Relaxed point defects in AmY3Ge3 (R3c)

Each is one defect in a periodic cell, named by the atoms that it adds and removes. Nearby atoms may have rearranged, and its site needn't be the most stable one. Unless it was free, the lattice is the bulk crystal's, which may come from another functional.

One Y vacancy (Am12Ge36Y35, net moment 0.6 μB), relaxed in r2SCAN:
83
Lattice="-6.2422 -10.8118 0 -6.2422 3.6039 10.4131 -24.9688 -14.4157 -2.6033" pbc="T T T"
Y -28.057 -22.457 -1.653
Y -24.143 -18.569 -1.663
Am -25.016 -14.477 -1.521
Ge -26.673 -19.839 -0.796
Ge -19.465 -13.032 -0.599
Ge -16.358 -10.303 -0.619
Y -21.897 -15.262 -0.349
Y -13.264 -11.351 -0.318
Y -8.498 -5.855 -0.332
Am -12.458 -7.205 -0.245
Y -27.139 -16.888 -0.072
Ge -23.352 -12.626 0.648
Ge -14.871 -13.908 0.651
Ge -10.776 -12.581 0.726
Ge -5.473 -5.932 0.668
Ge -24.171 -16.903 0.751
Y -17.894 -14.907 0.949
Y -15.528 -8.018 0.943
Y -28.968 -20.289 0.974
Y -10.217 -9.485 0.992
Am -18.819 -10.417 1.191
Ge -20.324 -16.185 1.949
Ge -31.996 -20.347 1.961
Ge -29.022 -17.521 2.01
Ge -13.27 -9.541 1.983
Ge -10.077 -6.727 1.973
Y -20.96 -13.11 2.219
Y -15.68 -11.622 2.23
Am -24.94 -14.453 2.344
Y -7.06 -7.747 2.257
Am -6.233 -3.603 2.346
Ge -17.962 -13.117 3.267
Ge -21.228 -10.476 3.299
Ge -17.11 -8.839 3.299
Ge -2.4 0.418 3.295
Y -22.72 -16.698 3.542
Y -28.07 -15.237 3.559
Y -24.164 -11.347 3.566
Y -9.323 -4.417 3.558
Y -5.426 -0.54 3.574
Am -31.275 -18.05 3.728
Am -12.477 -7.206 3.651
Ge -25.665 -16.7 4.475
Y -27.943 -18.823 4.646
Ge -22.57 -13.932 4.563
Ge -26.596 -12.603 4.569
Ge -7.888 -1.779 4.562
Y -33.493 -20.294 4.871
Am -18.729 -10.778 4.9
Y -14.734 -9.448 4.862
Y -9.401 -8.05 4.851
Y -13.318 -4.125 4.859
Ge -24.132 -9.499 5.847
Ge -29.589 -16.189 5.863
Ge -11.721 -9.514 5.871
Ge -14.845 -6.694 5.873
Ge -10.865 -5.367 5.861
Y -28.947 -13.075 6.179
Y -21.812 -11.631 6.16
Y -17.871 -7.711 6.181
Y -10.253 -2.235 6.165
Am -24.956 -14.417 6.277
Ge -31.967 -13.152 7.149
Ge -20.354 -8.971 7.118
Ge -28.826 -10.336 7.188
Ge -16.34 -10.292 7.162
Ge -13.256 -2.318 7.171
Y -7.072 -0.522 7.444
Y -25.765 -11.272 7.485
Y -20.999 -5.903 7.468
Y -15.631 -4.423 7.473
Am -31.212 -18.023 7.555
Am -12.465 -7.2 7.572
Ge -27.341 -13.936 8.468
Ge -23.345 -12.575 8.474
Ge -17.958 -5.92 8.47
Ge -8.66 -3.115 8.467
Am -18.743 -10.807 8.84
Y -22.699 -9.433 8.763
Y -15.548 -8.025 8.779
Y -11.672 -4.122 8.775
Ge -14.107 -5.392 9.788
Y -9.439 -0.774 10.029

One Am vacancy (Am11Ge36Y36, net moment 7 μB), relaxed in r2SCAN:
83
Lattice="-6.2422 -10.8118 0 -6.2422 3.6039 10.4131 -24.9688 -14.4157 -2.6033" pbc="T T T"
Y -28.043 -22.439 -1.641
Y -24.143 -18.545 -1.644
Ge -26.568 -19.799 -0.631
Ge -19.504 -13.11 -0.623
Ge -16.33 -10.335 -0.634
Y -27.019 -16.449 -0.455
Y -22.177 -15.175 -0.45
Y -13.301 -11.345 -0.333
Am -12.506 -7.205 -0.255
Y -8.487 -5.893 -0.302
Ge -14.865 -13.939 0.667
Ge -10.816 -12.572 0.682
Ge -5.459 -5.966 0.681
Ge -24.192 -16.839 0.76
Ge -23.265 -12.531 0.757
Y -28.953 -20.285 0.952
Y -17.909 -14.944 0.953
Y -10.234 -9.458 0.96
Y -15.586 -8.025 0.957
Am -18.716 -10.809 1.069
Ge -31.966 -20.383 1.882
Ge -28.774 -17.489 1.885
Ge -20.401 -16.184 1.889
Ge -13.273 -9.525 1.963
Ge -10.115 -6.723 1.97
Y -6.982 -8.01 2.149
Y -25.86 -18.557 2.268
Am -24.963 -14.421 2.321
Y -20.945 -13.109 2.267
Y -15.642 -11.644 2.26
Am -6.211 -3.612 2.349
Ge -17.947 -13.148 3.278
Ge -21.124 -10.328 3.282
Ge -17.119 -8.987 3.279
Ge -2.483 0.542 3.363
Am -31.172 -18.05 3.59
Y -22.718 -16.679 3.57
Y -28.05 -15.228 3.558
Y -24.143 -11.339 3.561
Am -12.524 -7.183 3.64
Y -9.323 -4.435 3.552
Y -5.405 -0.503 3.56
Ge -25.744 -16.733 4.58
Ge -22.577 -13.926 4.577
Ge -26.603 -12.573 4.572
Ge -7.856 -1.78 4.561
Y -33.46 -20.267 4.875
Y -14.74 -9.457 4.859
Y -21.891 -8.037 4.887
Y -9.406 -7.966 4.861
Y -13.317 -4.132 4.881
Am -18.724 -10.823 4.97
Ge -29.583 -16.205 5.854
Ge -24.209 -9.542 5.879
Ge -11.73 -9.488 5.87
Ge -14.856 -6.714 5.873
Ge -10.867 -5.378 5.879
Y -28.964 -13.053 6.165
Y -21.816 -11.64 6.175
Y -17.908 -7.73 6.174
Y -10.222 -2.262 6.168
Am -24.974 -14.405 6.26
Ge -31.926 -13.101 7.152
Ge -28.86 -10.282 7.162
Ge -16.316 -10.324 7.174
Ge -20.345 -8.993 7.181
Ge -13.272 -2.329 7.183
Y -25.833 -11.333 7.518
Y -20.987 -5.85 7.482
Y -15.65 -4.434 7.475
Y -7.064 -0.525 7.451
Am -31.205 -18.023 7.551
Am -12.479 -7.199 7.669
Ge -27.405 -13.896 8.488
Ge -23.349 -12.583 8.489
Ge -17.971 -5.923 8.477
Ge -8.623 -3.09 8.471
Y -22.711 -9.475 8.777
Y -15.553 -8.034 8.766
Y -11.661 -4.13 8.773
Am -18.71 -10.828 8.872
Ge -14.107 -5.439 9.763
Y -9.377 -0.796 10.116

One Ge vacancy (Am12Ge35Y36, net moment 0.3 μB), relaxed in r2SCAN:
83
Lattice="-6.2422 -10.8118 0 -6.2422 3.6039 10.4131 -24.9688 -14.4157 -2.6033" pbc="T T T"
Y -28.003 -22.385 -1.7
Y -24.135 -18.523 -1.631
Am -25.017 -14.462 -1.583
Ge -26.589 -19.76 -0.627
Ge -19.581 -13.148 -0.586
Ge -16.338 -10.32 -0.631
Y -21.825 -15.324 -0.387
Y -8.507 -5.858 -0.363
Y -27.238 -16.649 -0.339
Y -13.319 -11.343 -0.348
Am -12.482 -7.229 -0.259
Ge -24.187 -16.664 0.656
Ge -14.893 -13.928 0.657
Ge -10.86 -12.585 0.655
Ge -5.426 -5.992 0.732
Y -10.253 -9.48 0.948
Y -28.974 -20.148 0.957
Y -17.892 -14.956 0.959
Y -15.559 -8.052 0.974
Am -18.749 -10.81 1.055
Ge -31.926 -20.43 1.941
Ge -28.815 -17.487 1.983
Ge -20.342 -16.205 1.962
Ge -13.259 -9.541 1.967
Ge -10.068 -6.721 1.959
Y -25.777 -18.505 2.241
Y -7.158 -7.75 2.205
Am -24.94 -14.328 2.341
Y -20.917 -13.128 2.288
Y -15.654 -11.653 2.265
Am -6.252 -3.596 2.324
Ge -21.189 -10.367 3.204
Ge -17.96 -13.154 3.269
Ge -17.12 -8.976 3.262
Ge -2.375 0.514 3.257
Y -22.713 -16.648 3.551
Y -28.049 -15.216 3.577
Am -12.462 -7.225 3.649
Y -9.296 -4.451 3.57
Y -5.418 -0.523 3.576
Am -31.217 -18.04 3.655
Y -24.128 -11.264 3.713
Ge -25.741 -16.714 4.545
Ge -22.579 -13.89 4.535
Ge -26.585 -12.562 4.605
Ge -7.863 -1.796 4.564
Y -21.877 -8.034 4.848
Y -33.482 -20.269 4.915
Am -18.747 -10.824 4.928
Y -14.752 -9.466 4.858
Y -9.378 -8.026 4.895
Y -13.289 -4.15 4.884
Ge -29.589 -16.183 5.866
Ge -24.187 -9.488 5.928
Ge -11.704 -9.527 5.87
Ge -14.884 -6.719 5.854
Ge -10.839 -5.383 5.882
Y -17.915 -7.732 6.141
Y -28.964 -13.057 6.171
Y -21.786 -11.647 6.205
Y -10.223 -2.271 6.18
Am -24.968 -14.422 6.259
Ge -31.991 -13.144 7.158
Ge -28.818 -10.309 7.247
Ge -16.337 -10.329 7.161
Ge -20.356 -9 7.153
Ge -13.253 -2.338 7.185
Y -25.781 -11.325 7.471
Y -20.992 -5.878 7.46
Y -15.658 -4.443 7.456
Y -7.068 -0.526 7.454
Am -31.199 -17.974 7.581
Am -12.489 -7.211 7.55
Ge -27.356 -13.955 8.45
Ge -23.358 -12.588 8.477
Ge -17.963 -5.939 8.461
Ge -8.631 -3.111 8.494
Y -15.576 -8.038 8.748
Y -22.721 -9.449 8.774
Y -11.675 -4.141 8.795
Am -18.718 -10.824 8.856
Ge -14.132 -5.385 9.768
Y -9.4 -0.81 10.073
